Relaxed surfaces of NaBa3PdO6 (R-3c)

Miller indices refer to the conventional cell with roughly a = 10.1 Å, c = 12.0 Å. A slab's termination, or an adsorbate's site, needn't be the most stable one. Unless it was free, the lattice is the bulk crystal's, which may come from another functional.

A (11-20) slab (12 Ba, 4 Na, 24 O and 4 Pd atoms, net moment 3.7 μB), relaxed in RPBE:
44
Lattice="7.1996 0 0 -0.2712 10.0818 0 0 0 24.6441" pbc="T T F"
Ba 0.935 0.712 8.11
Ba 2.529 4.328 8.11
O 0.369 6.079 8.117
O 2.824 9.043 8.117
Ba 5.196 7.561 8.43
O 3.131 1.843 8.834
O 0.333 3.198 8.834
O 5.68 0.046 9.085
O 4.983 4.995 9.085
Na 5.332 2.52 9.479
Pd 3.67 0.01 9.71
Pd 6.994 5.031 9.71
Na 1.596 7.561 9.707
O 1.787 5.154 10.397
O 1.406 9.968 10.397
O 6.596 6.836 10.668
O 3.796 8.287 10.668
Ba 1.732 2.52 11.284
O 4.202 1.062 11.381
O 6.462 3.979 11.381
Ba 4.228 5.751 11.632
Ba 6.165 9.371 11.632
Ba 0.628 5.751 13.012
Ba 2.565 9.371 13.012
O 0.602 1.062 13.263
O 2.862 3.979 13.263
Ba 5.332 2.52 13.36
O 2.996 6.836 13.976
O 0.197 8.287 13.976
O 5.386 5.154 14.247
O 5.006 9.968 14.247
Pd 0.07 0.01 14.935
Pd 3.394 5.031 14.935
Na 5.196 7.561 14.938
Na 1.732 2.52 15.165
O 2.081 0.046 15.559
O 1.384 4.995 15.559
O 6.731 1.843 15.81
O 3.933 3.198 15.81
Ba 1.596 7.561 16.214
Ba 4.535 0.712 16.534
Ba 6.129 4.328 16.534
O 3.969 6.079 16.527
O 6.424 9.043 16.527

A (11-20) slab with H added as an adsorbate (12 Ba, 1 H, 4 Na, 24 O and 4 Pd atoms, net moment 2.5 μB), relaxed in RPBE with the first 26 atoms held:
45
Lattice="7.1996 0 0 -0.2712 10.0818 0 0 0 24.6441" pbc="T T F"
Ba 0.935 0.712 6.86
Ba 2.529 4.328 6.86
O 0.369 6.079 6.867
O 2.824 9.043 6.867
Ba 5.196 7.561 7.18
O 3.131 1.843 7.584
O 0.333 3.198 7.584
O 5.68 0.046 7.835
O 4.983 4.995 7.835
Na 5.332 2.52 8.229
Pd 3.67 0.01 8.46
Pd 6.994 5.031 8.46
Na 1.596 7.561 8.457
O 1.787 5.154 9.147
O 1.406 9.968 9.147
O 6.596 6.836 9.418
O 3.796 8.287 9.418
Ba 1.732 2.52 10.034
O 4.202 1.062 10.131
O 6.462 3.979 10.131
Ba 4.228 5.751 10.382
Ba 6.165 9.371 10.382
Ba 0.628 5.751 11.762
Ba 2.565 9.371 11.762
O 0.602 1.062 12.013
O 2.862 3.979 12.013
Ba 5.336 2.528 12.093
O 3.027 6.851 12.709
O 0.2 8.303 12.795
O 5.405 5.149 12.976
O 5.004 9.967 13.051
Pd 0.082 0.061 13.688
Pd 3.424 5.041 13.67
Na 5.23 7.57 13.69
Na 1.711 2.584 13.862
O 1.404 5.02 14.313
O 2.063 0.11 14.355
O 6.743 1.864 14.587
O 3.929 3.219 14.565
Ba 1.76 7.497 14.948
Ba 4.411 0.828 15.25
Ba 6.135 4.372 15.285
O 4.045 6.122 15.266
O 6.464 9.111 15.509
H -0.243 9.707 16.1

A (11-20) slab with C added as an adsorbate (12 Ba, 1 C, 4 Na, 24 O and 4 Pd atoms, net moment 1.7 μB), relaxed in RPBE with the first 26 atoms held:
45
Lattice="7.1996 0 0 -0.2712 10.0818 0 0 0 24.6441" pbc="T T F"
Ba 0.935 0.712 6.86
Ba 2.529 4.328 6.86
O 0.369 6.079 6.867
O 2.824 9.043 6.867
Ba 5.196 7.561 7.18
O 3.131 1.843 7.584
O 0.333 3.198 7.584
O 5.68 0.046 7.835
O 4.983 4.995 7.835
Na 5.332 2.52 8.229
Pd 3.67 0.01 8.46
Pd 6.994 5.031 8.46
Na 1.596 7.561 8.457
O 1.787 5.154 9.147
O 1.406 9.968 9.147
O 6.596 6.836 9.418
O 3.796 8.287 9.418
Ba 1.732 2.52 10.034
O 4.202 1.062 10.131
O 6.462 3.979 10.131
Ba 4.228 5.751 10.382
Ba 6.165 9.371 10.382
Ba 0.628 5.751 11.762
Ba 2.565 9.371 11.762
O 0.602 1.062 12.013
O 2.862 3.979 12.013
Ba 5.332 2.52 12.137
O 3.016 6.819 12.696
O 0.177 8.304 12.696
O 5.396 5.145 13.002
O 4.996 9.978 13.002
Pd 0.067 0.016 13.675
Pd 3.397 5.025 13.675
Na 5.196 7.561 13.655
Na 1.732 2.52 13.978
O 2.068 0.05 14.287
O 1.396 4.991 14.287
O 6.723 1.834 14.565
O 3.941 3.207 14.565
Ba 1.596 7.561 15.06
O 3.992 6.079 15.231
O 6.401 9.043 15.231
Ba 4.529 0.692 15.342
Ba 6.135 4.349 15.342
C 1.596 7.561 18.08

A (11-20) slab with C added as an adsorbate (12 Ba, 1 C, 4 Na, 24 O and 4 Pd atoms, net moment 1.7 μB), relaxed in RPBE with the first 26 atoms held:
45
Lattice="7.1996 0 0 -0.2712 10.0818 0 0 0 24.6441" pbc="T T F"
Ba 0.935 0.712 6.86
Ba 2.529 4.328 6.86
O 0.369 6.079 6.867
O 2.824 9.043 6.867
Ba 5.196 7.561 7.18
O 3.131 1.843 7.584
O 0.333 3.198 7.584
O 5.68 0.046 7.835
O 4.983 4.995 7.835
Na 5.332 2.52 8.229
Pd 3.67 0.01 8.46
Pd 6.994 5.031 8.46
Na 1.596 7.561 8.457
O 1.787 5.154 9.147
O 1.406 9.968 9.147
O 6.596 6.836 9.418
O 3.796 8.287 9.418
Ba 1.732 2.52 10.034
O 4.202 1.062 10.131
O 6.462 3.979 10.131
Ba 4.228 5.751 10.382
Ba 6.165 9.371 10.382
Ba 0.628 5.751 11.762
Ba 2.565 9.371 11.762
O 0.602 1.062 12.013
O 2.862 3.979 12.013
Ba 5.402 2.477 12.027
O 3.036 6.932 12.644
O 0.118 8.261 12.701
O 4.952 9.974 12.962
O 5.335 5.038 13.299
Na 5.176 7.541 13.516
Pd 3.297 5.024 13.703
Pd 6.905 10.05 13.656
Na 1.686 2.299 13.781
O 2.033 0 14.337
O 1.295 4.993 14.274
O 6.587 1.828 14.582
Ba 1.282 7.712 14.984
O 6.237 8.83 15.266
Ba 4.579 0.35 15.379
C 3.421 4.037 15.445
Ba 6.52 4.128 15.37
O 3.245 2.856 15.811
O 3.728 5.085 16.099

A (11-20) slab with O added as an adsorbate (12 Ba, 4 Na, 25 O and 4 Pd atoms, net moment 3.7 μB), relaxed in RPBE with the first 26 atoms held:
45
Lattice="7.1996 0 0 -0.2712 10.0818 0 0 0 24.6441" pbc="T T F"
Ba 0.935 0.712 6.86
Ba 2.529 4.328 6.86
O 0.369 6.079 6.867
O 2.824 9.043 6.867
Ba 5.196 7.561 7.18
O 3.131 1.843 7.584
O 0.333 3.198 7.584
O 5.68 0.046 7.835
O 4.983 4.995 7.835
Na 5.332 2.52 8.229
Pd 3.67 0.01 8.46
Pd 6.994 5.031 8.46
Na 1.596 7.561 8.457
O 1.787 5.154 9.147
O 1.406 9.968 9.147
O 6.596 6.836 9.418
O 3.796 8.287 9.418
Ba 1.732 2.52 10.034
O 4.202 1.062 10.131
O 6.462 3.979 10.131
Ba 4.228 5.751 10.382
Ba 6.165 9.371 10.382
Ba 0.628 5.751 11.762
Ba 2.565 9.371 11.762
O 0.602 1.062 12.013
O 2.862 3.979 12.013
Ba 5.36 2.488 12.078
O 3.017 6.85 12.688
O 0.202 8.282 12.719
O 5.363 5.124 13.034
O 5.008 9.948 12.984
Pd 3.355 5.113 13.682
Na 5.218 7.557 13.676
Pd -0.218 10.076 13.668
Na 1.631 2.467 13.851
O 2.066 0.046 14.292
O 1.348 5.067 14.294
O 6.647 1.851 14.538
O 3.751 3.206 14.643
Ba 1.553 7.624 15.007
Ba 6.191 4.369 15.32
O 3.947 6.169 15.255
O 6.43 8.994 15.283
Ba 4.627 0.525 15.401
O 3.897 3.108 16.041

A (11-20) slab with O added as an adsorbate (12 Ba, 4 Na, 25 O and 4 Pd atoms, net moment 3.6 μB), relaxed in RPBE with the first 26 atoms held:
45
Lattice="7.1996 0 0 -0.2712 10.0818 0 0 0 24.6441" pbc="T T F"
Ba 0.935 0.712 6.86
Ba 2.529 4.328 6.86
O 0.369 6.079 6.867
O 2.824 9.043 6.867
Ba 5.196 7.561 7.18
O 3.131 1.843 7.584
O 0.333 3.198 7.584
O 5.68 0.046 7.835
O 4.983 4.995 7.835
Na 5.332 2.52 8.229
Pd 3.67 0.01 8.46
Pd 6.994 5.031 8.46
Na 1.596 7.561 8.457
O 1.787 5.154 9.147
O 1.406 9.968 9.147
O 6.596 6.836 9.418
O 3.796 8.287 9.418
Ba 1.732 2.52 10.034
O 4.202 1.062 10.131
O 6.462 3.979 10.131
Ba 4.228 5.751 10.382
Ba 6.165 9.371 10.382
Ba 0.628 5.751 11.762
Ba 2.565 9.371 11.762
O 0.602 1.062 12.013
O 2.862 3.979 12.013
Ba 5.34 2.528 12.107
O 3.036 6.85 12.685
O 0.204 8.324 12.838
O 5.408 5.153 12.965
O 4.998 9.966 13.105
Na 5.239 7.543 13.642
Pd 0.085 0.086 13.719
Pd 3.422 5.046 13.655
Na 1.697 2.602 13.848
O 2.087 0.144 14.334
O 1.413 5.034 14.293
O 6.724 1.905 14.56
O 3.924 3.245 14.563
Ba 1.821 7.522 14.969
Ba 4.365 0.907 15.28
Ba 6.157 4.44 15.293
O 4.015 6.092 15.258
O 6.463 9.36 15.646
O 6.41 8.03 15.885

A (11-20) slab with CO added as an adsorbate (12 Ba, 1 C, 4 Na, 25 O and 4 Pd atoms, net moment 1.7 μB), relaxed in RPBE with the first 26 atoms held:
46
Lattice="7.1996 0 0 -0.2712 10.0818 0 0 0 24.6441" pbc="T T F"
Ba 0.935 0.712 6.86
Ba 2.529 4.328 6.86
O 0.369 6.079 6.867
O 2.824 9.043 6.867
Ba 5.196 7.561 7.18
O 3.131 1.843 7.584
O 0.333 3.198 7.584
O 5.68 0.046 7.835
O 4.983 4.995 7.835
Na 5.332 2.52 8.229
Pd 3.67 0.01 8.46
Pd 6.994 5.031 8.46
Na 1.596 7.561 8.457
O 1.787 5.154 9.147
O 1.406 9.968 9.147
O 6.596 6.836 9.418
O 3.796 8.287 9.418
Ba 1.732 2.52 10.034
O 4.202 1.062 10.131
O 6.462 3.979 10.131
Ba 4.228 5.751 10.382
Ba 6.165 9.371 10.382
Ba 0.628 5.751 11.762
Ba 2.565 9.371 11.762
O 0.602 1.062 12.013
O 2.862 3.979 12.013
Ba 5.293 2.584 12.105
O 3.073 6.912 12.697
O 5.448 5.192 12.923
O 0.247 8.422 12.961
O 4.985 10.017 13.216
Pd 3.496 5.088 13.645
Na 5.264 7.584 13.599
Pd 0.012 0.214 13.717
Na 1.72 2.783 13.86
O 1.459 5.081 14.346
O 6.727 2.077 14.488
O 3.956 3.275 14.598
O 1.891 0.378 14.738
Ba 2.003 7.33 15.121
Ba 6.175 4.53 15.294
O 4.214 6.223 15.252
Ba 4.606 1.092 15.524
C 1.373 0.003 15.927
O -0.144 9.677 15.876
O 1.844 10.037 16.943

A (11-20) slab with CO added as an adsorbate (12 Ba, 1 C, 4 Na, 25 O and 4 Pd atoms, net moment 1.6 μB), relaxed in RPBE with the first 26 atoms held:
46
Lattice="7.1996 0 0 -0.2712 10.0818 0 0 0 24.6441" pbc="T T F"
Ba 0.935 0.712 6.86
Ba 2.529 4.328 6.86
O 0.369 6.079 6.867
O 2.824 9.043 6.867
Ba 5.196 7.561 7.18
O 3.131 1.843 7.584
O 0.333 3.198 7.584
O 5.68 0.046 7.835
O 4.983 4.995 7.835
Na 5.332 2.52 8.229
Pd 3.67 0.01 8.46
Pd 6.994 5.031 8.46
Na 1.596 7.561 8.457
O 1.787 5.154 9.147
O 1.406 9.968 9.147
O 6.596 6.836 9.418
O 3.796 8.287 9.418
Ba 1.732 2.52 10.034
O 4.202 1.062 10.131
O 6.462 3.979 10.131
Ba 4.228 5.751 10.382
Ba 6.165 9.371 10.382
Ba 0.628 5.751 11.762
Ba 2.565 9.371 11.762
O 0.602 1.062 12.013
O 2.862 3.979 12.013
Ba 5.306 2.52 12.115
O 3.011 6.824 12.807
O 0.163 8.295 12.761
O 5.386 5.13 13.029
O 4.986 9.925 13.077
Na 5.216 7.526 13.454
Pd 0.056 0.06 13.614
Pd 3.39 4.953 13.659
Na 1.693 2.524 13.888
O 1.977 0.061 14.335
O 1.405 4.91 14.298
O 3.902 3.151 14.515
O 6.715 1.755 14.601
Ba 1.589 7.465 15.058
Ba 4.289 0.753 15.317
Ba 6.231 4.263 15.314
O 3.995 6.018 15.779
O 6.013 7.046 15.938
C 4.714 7.111 16
O 4.092 8.227 16.225

A (11-20) slab with N added as an adsorbate (12 Ba, 1 N, 4 Na, 24 O and 4 Pd atoms, net moment 6.7 μB), relaxed in RPBE with the first 26 atoms held:
45
Lattice="7.1996 0 0 -0.2712 10.0818 0 0 0 24.6441" pbc="T T F"
Ba 0.935 0.712 6.86
Ba 2.529 4.328 6.86
O 0.369 6.079 6.867
O 2.824 9.043 6.867
Ba 5.196 7.561 7.18
O 3.131 1.843 7.584
O 0.333 3.198 7.584
O 5.68 0.046 7.835
O 4.983 4.995 7.835
Na 5.332 2.52 8.229
Pd 3.67 0.01 8.46
Pd 6.994 5.031 8.46
Na 1.596 7.561 8.457
O 1.787 5.154 9.147
O 1.406 9.968 9.147
O 6.596 6.836 9.418
O 3.796 8.287 9.418
Ba 1.732 2.52 10.034
O 4.202 1.062 10.131
O 6.462 3.979 10.131
Ba 4.228 5.751 10.382
Ba 6.165 9.371 10.382
Ba 0.628 5.751 11.762
Ba 2.565 9.371 11.762
O 0.602 1.062 12.013
O 2.862 3.979 12.013
Ba 5.331 2.522 12.142
O 2.995 6.836 12.712
O 0.196 8.287 12.711
O 5.378 5.157 13.001
O 5.013 9.968 13.002
Pd 0.068 0.005 13.675
Pd 3.394 5.034 13.675
Na 5.196 7.562 13.68
Na 1.731 2.519 13.957
O 2.07 0.033 14.295
O 1.392 5.005 14.295
O 6.732 1.829 14.535
O 3.933 3.21 14.536
Ba 1.594 7.56 14.982
O 3.963 6.094 15.253
O 6.426 9.028 15.253
Ba 4.568 0.714 15.378
Ba 6.09 4.329 15.379
N 5.361 2.512 17.692

A (11-20) slab with N added as an adsorbate (12 Ba, 1 N, 4 Na, 24 O and 4 Pd atoms, net moment 0.9 μB), relaxed in RPBE with the first 26 atoms held:
45
Lattice="7.1996 0 0 -0.2712 10.0818 0 0 0 24.6441" pbc="T T F"
Ba 0.935 0.712 6.86
Ba 2.529 4.328 6.86
O 0.369 6.079 6.867
O 2.824 9.043 6.867
Ba 5.196 7.561 7.18
O 3.131 1.843 7.584
O 0.333 3.198 7.584
O 5.68 0.046 7.835
O 4.983 4.995 7.835
Na 5.332 2.52 8.229
Pd 3.67 0.01 8.46
Pd 6.994 5.031 8.46
Na 1.596 7.561 8.457
O 1.787 5.154 9.147
O 1.406 9.968 9.147
O 6.596 6.836 9.418
O 3.796 8.287 9.418
Ba 1.732 2.52 10.034
O 4.202 1.062 10.131
O 6.462 3.979 10.131
Ba 4.228 5.751 10.382
Ba 6.165 9.371 10.382
Ba 0.628 5.751 11.762
Ba 2.565 9.371 11.762
O 0.602 1.062 12.013
O 2.862 3.979 12.013
Ba 5.337 2.513 12.056
O 3.036 6.846 12.894
O 0.149 8.256 12.889
O 5.409 5.156 13.159
O 4.972 9.952 13.153
Na 5.192 7.557 13.634
Pd 0.052 0.064 13.682
Pd 3.404 4.953 13.674
Na 1.728 2.503 13.831
O 2.02 0.075 14.382
O 1.441 4.94 14.375
O 6.748 1.809 14.64
O 3.91 3.211 14.627
Ba 1.584 7.558 14.961
Ba 4.294 0.843 15.315
Ba 6.372 4.169 15.318
O 6.125 7.016 16.308
O 4.254 8.069 16.297
N 5.168 7.513 16.994

A (11-20) slab (18 Ba, 6 Na, 36 O and 6 Pd atoms, net moment 5.8 μB), relaxed in r2SCAN:
66
Lattice="7.0532 0 0 -0.3465 9.8453 0 0 0 29.5232" pbc="T T F"
Ba 0.843 0.708 8.082
Ba 2.511 4.214 8.082
O 0.334 5.936 8.106
O 2.673 8.832 8.106
Ba 5.03 7.384 8.398
O 3.058 1.806 8.806
O 0.296 3.117 8.806
O 5.54 0.081 9.035
O 4.866 4.841 9.035
Na 5.203 2.461 9.488
Pd 3.578 0.013 9.661
Pd 6.828 4.91 9.661
Na 1.503 7.384 9.704
O 1.711 5.059 10.341
O 1.296 9.709 10.341
O 6.426 6.682 10.587
O 3.634 8.086 10.587
Ba 1.677 2.461 11.206
O 4.105 1.037 11.286
O 6.302 3.886 11.286
Ba 4.092 5.615 11.551
Ba 5.968 9.153 11.551
Ba 0.567 5.622 12.941
Ba 2.439 9.146 12.941
O 0.549 1.081 13.145
O 2.804 3.842 13.145
Ba 5.203 2.461 13.339
O 2.921 6.658 13.814
O 0.086 8.11 13.814
O 5.257 5.069 14.082
O 4.803 9.699 14.082
Pd 0 0 14.762
Na 1.677 2.461 14.772
Pd 3.353 4.923 14.762
Na 5.03 7.384 14.751
O 1.904 0.147 15.441
O 1.45 4.776 15.441
O 6.621 1.736 15.709
O 3.786 3.187 15.709
Ba 1.503 7.384 16.184
O 3.902 6.004 16.378
O 6.158 8.764 16.378
Ba 4.267 0.699 16.582
Ba 6.139 4.224 16.582
Ba 0.739 0.693 17.972
Ba 2.615 4.23 17.972
O 0.405 5.959 18.237
O 2.602 8.809 18.237
Ba 5.03 7.384 18.317
O 3.073 1.76 18.937
O 0.28 3.163 18.937
O 5.411 0.137 19.182
O 4.996 4.786 19.182
Na 5.203 2.461 19.819
Pd -0.121 4.935 19.862
Pd 3.128 9.833 19.862
Na 1.503 7.384 20.035
O 1.841 5.004 20.488
O 1.166 9.764 20.488
O 6.411 6.728 20.717
O 3.649 8.04 20.717
Ba 1.677 2.461 21.125
O 4.034 1.014 21.418
O 6.372 3.909 21.418
Ba 4.196 5.631 21.442
Ba 5.864 9.137 21.442

A (10-14) slab (24 Ba, 8 Na, 48 O and 8 Pd atoms, net moment 7.5 μB), relaxed in r2SCAN with the first 36 atoms held:
88
Lattice="10.0964 0 0 0 12.316 0 0 0 26.7628" pbc="T T F"
O 9.423 3.337 11.31
O 0.674 9.495 11.31
Ba 1.813 4.542 11.513
O 6.669 4.969 11.45
Ba 8.283 10.7 11.513
O 3.428 11.127 11.45
O 4.101 6.073 11.827
O 5.995 12.231 11.827
Na 0 1.357 12.526
Ba 3.627 1.357 12.526
Pd 5.048 4.436 12.526
Na 0 7.515 12.526
Ba 6.47 7.515 12.526
Pd 5.048 10.594 12.526
O 5.995 2.799 13.225
O 4.101 8.957 13.225
Ba 8.283 4.33 13.538
Ba 1.813 10.488 13.538
O 3.428 3.903 13.601
O 6.669 10.061 13.601
O 0.674 5.535 13.741
O 9.423 11.693 13.741
O 5.722 5.456 14.129
O 4.374 11.614 14.129
Ba 6.862 0.503 14.332
O 1.621 0.93 14.269
Ba 3.235 6.661 14.332
O 8.476 7.088 14.269
O 9.15 2.034 14.646
O 0.947 8.192 14.646
Pd 0 0.397 15.345
Ba 1.421 3.476 15.345
Na 5.048 3.476 15.345
Pd 0 6.555 15.345
Na 5.048 9.634 15.345
Ba 8.675 9.634 15.345
Ba 8.588 0.377 7.871
Ba 1.509 6.535 7.871
O 4.572 0.198 7.981
O 5.524 6.356 7.981
O 0.786 1.216 8.159
O 9.311 7.374 8.159
O 5.57 0.977 8.45
O 4.526 7.135 8.45
Ba 3.015 2.454 8.667
O 8.446 2.768 8.702
Ba 7.081 8.612 8.667
O 1.65 8.926 8.702
O 1.026 4.052 8.978
O 9.071 10.21 8.978
Pd 0.038 2.327 9.704
Ba 8.707 5.278 9.68
Pd 10.058 8.485 9.704
Ba 1.389 11.436 9.68
Na 5.029 5.304 9.93
Na 5.067 11.462 9.93
O 9.187 0.659 10.356
O 0.909 6.817 10.356
O 1.698 1.786 10.738
O 8.398 7.944 10.738
Ba 6.869 2.229 10.776
O 4.361 3.391 10.824
Ba 3.227 8.387 10.776
O 5.735 9.549 10.824
O 9.117 4.89 16.131
O 0.979 11.048 16.131
Ba 3.121 0.408 16.409
Ba 6.975 6.566 16.409
O 5.603 1.331 16.649
O 1.628 6.021 16.565
O 4.493 7.489 16.649
O 8.468 12.179 16.565
O 0.717 1.476 16.975
O 9.38 7.634 16.975
Ba 8.496 2.576 17.102
O 3.671 3.212 17.146
Ba 1.6 8.734 17.102
O 6.425 9.37 17.146
Pd 5.411 2.806 17.967
Na 9.97 5.792 17.983
Pd 4.686 8.964 17.967
Na 0.126 11.95 17.983
O 5.938 4.635 18.162
Ba 3.555 5.641 18.215
O 4.159 10.793 18.162
Ba 6.541 11.799 18.215
O 6.786 1.943 18.996
O 3.311 8.101 18.996

A (12-32) slab (24 Ba, 8 Na, 48 O and 8 Pd atoms, net moment 7.8 μB), relaxed in r2SCAN:
88
Lattice="9.8514 0 0 -0.248 12.3135 0 0 0 27.3592" pbc="T T F"
Na 7.251 3.164 8.017
O 8.423 5.13 8.147
Ba 0.33 6.89 8.192
O 9.43 2.428 8.332
O 5 2.103 8.453
O 1.423 4.641 8.545
Ba 2.2 2.111 8.641
O 0.632 11.763 8.99
Ba 5.355 11.975 9.01
O 7.736 11.048 9.218
Pd 9.572 4.045 9.403
Pd 9.487 10.167 9.428
O 1.353 9.045 9.505
O 8.523 8.459 9.725
Ba 3.735 8.179 9.932
Ba 7.088 6.191 10.13
O 7.83 3.485 10.298
O 4.519 5.644 10.321
Ba 8.923 0.939 10.497
O 3.653 0.897 10.628
O 9.709 5.684 10.582
O 0.875 3.004 10.716
Na 2.09 11.174 10.708
Na 2.211 5.049 10.769
O 4.34 10.505 10.906
Ba 5.329 3.038 11.015
O 6.44 0.436 11.267
O -0.21 10.613 11.306
Ba 6.95 9.987 11.651
O 5.591 7.784 11.819
Ba 0.275 7.918 11.933
O 2.79 7.111 11.994
Pd 4.429 12.209 12.112
Pd 4.561 6.105 12.277
O 6.322 5.133 12.52
Ba 8.826 4.105 12.697
O 3.484 4.439 12.689
Ba 2.147 2.07 12.822
O 2.663 11.654 12.961
O 9.406 1.333 13.121
O 4.775 1.551 13.278
Ba 3.73 9.142 13.5
Na 7.078 0.894 13.575
O 5.458 11.225 13.562
Na 6.955 7.072 13.785
O 8.327 9.054 13.797
Ba 0.203 11.137 13.859
O 9.258 6.415 14.081
O 4.627 6.633 14.238
O 1.271 8.626 14.398
Ba 2.034 5.896 14.538
O 0.697 3.526 14.67
Ba 5.207 3.861 14.662
O 7.711 2.832 14.84
Pd 9.472 1.86 15.082
Pd 9.356 8.07 15.247
Ba 3.906 0.048 15.427
O 1.391 0.855 15.366
O 8.442 0.182 15.54
Ba 6.835 10.293 15.708
O 7.593 7.53 16.093
O 4.144 9.666 16.053
Ba 8.704 4.928 16.344
O 9.444 9.775 16.453
Na 1.971 2.917 16.59
O 3.307 4.962 16.643
O 0.528 7.069 16.731
Na 1.844 9.105 16.651
O 4.324 2.281 16.778
Ba 5.11 7.027 16.863
O 9.514 2.322 17.038
O 6.203 4.481 17.061
Ba 6.945 1.775 17.229
Ba 0.199 12.101 17.427
O 5.262 11.821 17.634
Pd 4.298 10.112 17.931
O 2.58 11.235 17.854
Pd 4.461 3.92 17.956
O 6.049 9.232 18.141
Ba 8.43 8.305 18.35
O 3.301 8.517 18.37
Ba 1.982 5.854 18.719
O 2.758 3.325 18.815
O 9.033 5.862 18.907
O 4.603 5.538 19.027
Ba 3.851 1.075 19.167
O 5.61 2.836 19.212
Na 6.782 4.802 19.342

A (21-34) slab (30 Ba, 10 Na, 60 O and 10 Pd atoms, net moment 9.5 μB), relaxed in r2SCAN:
110
Lattice="7.0532 0 0 0.3465 22.4651 0 0 0 26.7961" pbc="T T F"
Ba 1.148 21.37 8.114
O 6.9 8.064 8.243
Ba 1.827 17.712 8.448
O 0.38 9.272 8.465
O 3.325 20.358 8.601
O 1.727 13.026 8.654
O 2.866 15.466 8.828
Ba 3.89 0.427 8.888
O 1.637 1.43 8.955
Na 1.954 7.776 9.017
Na 5.314 19.156 9.058
O 3.846 6.704 9.226
Pd 3.437 13.564 9.199
Pd 6.855 2.121 9.325
O 4.99 2.891 9.305
Ba 2.756 4.262 9.269
O 6.295 0.262 9.428
O 6.564 17.185 9.405
O 3.931 11.667 9.494
O 5.212 14.11 9.525
Ba 4.941 9.379 9.607
O 0.425 19.759 9.837
Ba 6.1 5.679 9.897
Ba 0.582 14.888 10.275
O 0.511 3.51 10.484
Ba 1.53 11.185 10.52
O 1.463 6.278 10.717
O 2.758 8.805 10.913
Ba 4.289 16.256 10.94
O 1.935 17.503 10.917
O 2.994 13.696 11.057
Pd 7.067 18.157 11.102
Pd 3.358 6.867 11.216
Na 1.654 1.335 11.307
Na 5.18 12.469 11.28
O 5.152 18.828 11.282
Ba 2.791 20.088 11.307
O 3.666 0.19 11.399
O 3.936 4.93 11.474
O 5.264 7.457 11.619
O 6.278 10.434 11.728
Ba 6.31 21.344 11.913
Ba 4.985 2.617 12.005
O 0.205 13.061 12.221
O 6.665 16.544 12.251
Ba 0.569 8.235 12.629
O 0.552 19.149 12.801
Ba 1.502 4.603 12.881
O 1.597 22.19 12.895
O 2.637 2.192 13.187
O 2.915 6.981 13.197
Ba 4.118 9.513 13.205
O 1.725 10.794 13.157
Na 1.689 17.042 13.3
Pd 3.18 0.223 13.398
Pd 6.88 11.455 13.398
Na 5.018 5.869 13.496
O 4.981 12.116 13.639
Ba 2.589 13.398 13.591
O 3.792 15.93 13.599
O 4.07 20.719 13.609
O 5.109 0.721 13.901
Ba 5.204 18.307 13.916
O 6.154 3.762 13.995
Ba 6.138 14.676 14.167
O 7.095 6.367 14.545
O 6.502 9.849 14.575
Ba 1.721 20.293 14.791
Ba 0.397 1.567 14.883
O 0.429 12.477 15.068
O 1.442 15.454 15.177
O 2.771 17.981 15.322
O 2.695 0.256 15.397
Ba 3.916 2.823 15.489
O 1.555 4.083 15.514
Na 1.527 10.442 15.516
Na 5.053 21.576 15.489
Pd 3.349 16.044 15.58
Pd 6.693 4.753 15.694
O 3.713 9.215 15.739
O 4.772 5.408 15.879
Ba 2.418 6.655 15.856
O 3.949 14.106 15.883
O 5.244 16.633 16.079
Ba 5.176 11.726 16.276
O 6.196 19.401 16.312
Ba 6.124 8.022 16.521
Ba 0.607 17.232 16.899
O 6.282 3.152 16.959
Ba 1.766 13.531 17.189
O 1.495 8.8 17.271
O 2.776 11.244 17.302
O 0.065 0.184 17.368
O 0.143 5.725 17.391
Ba 3.951 18.649 17.527
O 1.716 20.02 17.491
Pd 6.905 20.79 17.471
Pd 3.27 9.347 17.597
O 2.861 16.207 17.57
Na 1.392 3.755 17.738
Na 4.753 15.135 17.779
O 5.07 21.481 17.841
Ba 2.47 0.019 17.908
O 3.841 7.445 17.968
O 4.98 9.885 18.142
O 3.382 2.552 18.195
Ba 4.88 5.199 18.348
O 6.327 13.639 18.331
O 6.859 14.847 18.553
Ba 5.559 1.541 18.682

A (01-12) slab (18 Ba, 6 Na, 36 O and 6 Pd atoms, net moment 5.9 μB), relaxed in r2SCAN:
66
Lattice="7.0532 0 0 0 10.0964 0 0 0 30.568" pbc="T T F"
Na 2.049 10.012 7.992
Ba 1.408 3.683 8.104
O 0.449 6.034 8.698
O 3.807 8.997 8.722
O 2.649 1.637 9.202
O 6.445 3.457 9.33
Ba 6.096 8.265 9.676
Ba 2.644 6.899 9.821
O 1.444 9.374 10.14
O 5.038 5.781 10.247
Pd 3.361 10.094 10.345
Pd 6.917 5.098 10.386
O 5.226 0.639 10.536
O 1.78 4.385 10.478
Ba 4.183 3.177 10.812
Ba 0.533 1.745 11.048
O 0.395 6.706 11.473
O 3.907 8.502 11.482
O 2.904 0.983 12.026
O 6.47 4.127 12.08
Na 1.543 5.025 12.815
Na 5.01 10.092 12.844
Ba 5.046 6.455 12.856
Ba 1.499 8.691 12.851
O 0.076 0.933 13.551
O 3.625 4.109 13.558
O 2.65 6.676 14.211
O 6.168 8.469 14.234
Ba 2.438 1.828 14.562
Ba 5.955 3.231 14.568
O 4.802 0.667 15.125
O 1.284 4.375 15.111
Pd 6.707 0 15.284
Pd 3.18 5.048 15.284
O 1.558 9.429 15.443
O 5.076 5.721 15.457
Ba 0.405 6.865 16
Ba 3.922 8.268 16.006
O 0.192 1.628 16.334
O 3.71 3.42 16.357
O 2.736 5.987 17.01
O 6.284 9.164 17.017
Na 1.351 0.004 17.724
Ba 4.861 1.406 17.717
Ba 1.314 3.641 17.712
Na 4.817 5.072 17.753
O 6.943 5.97 18.488
O 3.457 9.114 18.542
O 2.453 1.595 19.086
O 5.965 3.391 19.095
Ba 5.827 8.351 19.52
Ba 2.177 6.919 19.756
O 1.134 9.458 20.032
O 4.58 5.712 20.09
Pd 2.999 0.003 20.223
Pd 6.496 4.998 20.182
O 1.322 4.316 20.321
O 4.916 0.722 20.428
Ba 3.717 3.197 20.747
Ba 0.264 1.831 20.892
O 6.968 6.639 21.238
O 3.711 8.46 21.366
O 2.553 1.099 21.846
O 5.911 4.063 21.87
Ba 4.953 6.414 22.464
Na 4.311 0.084 22.576
